Relaxed structures from a DFT study of the gas-phase reaction Si(CH3)3(OCH3) + B(OH)(OSiH3)2 → Si(CH3)3(OB(OSiH3)2) + CH3OH; second reactant: a molecular model of boron's hydroxyl, surface modeled: silica

They can include metastable forms and fragments. Learned potentials proposed many of the starting structures.

The reactants' complex (1 B, 4 C, 19 H, 4 O and 3 Si atoms, singlet), relaxed in ωB97X-D3(BJ):
31
pbc="F F F"
C -0.048 -0.19 -2.766
H -0.664 -1.08 -2.969
H -0.708 0.693 -2.735
H 0.672 -0.069 -3.594
O 0.62 -0.378 -1.529
Si 1.685 0.767 -0.921
C 3.163 0.873 -2.056
H 3.896 1.595 -1.661
H 3.665 -0.103 -2.149
H 2.881 1.21 -3.067
C 0.834 2.423 -0.824
H 0.576 2.814 -1.821
H 1.493 3.162 -0.341
H -0.089 2.348 -0.23
C 2.165 0.135 0.76
H 2.569 -0.887 0.698
H 2.936 0.781 1.208
H 1.295 0.122 1.434
O -0.89 -1.858 0.193
H -0.311 -1.346 -0.412
B -1.552 -1.094 1.096
O -1.403 0.275 1.143
Si -2.14 1.295 2.217
H -1.673 2.662 1.877
H -1.744 0.973 3.611
H -3.617 1.232 2.087
O -2.397 -1.692 2.003
Si -2.72 -3.31 2.141
H -3.684 -3.451 3.26
H -1.484 -4.069 2.453
H -3.329 -3.833 0.893
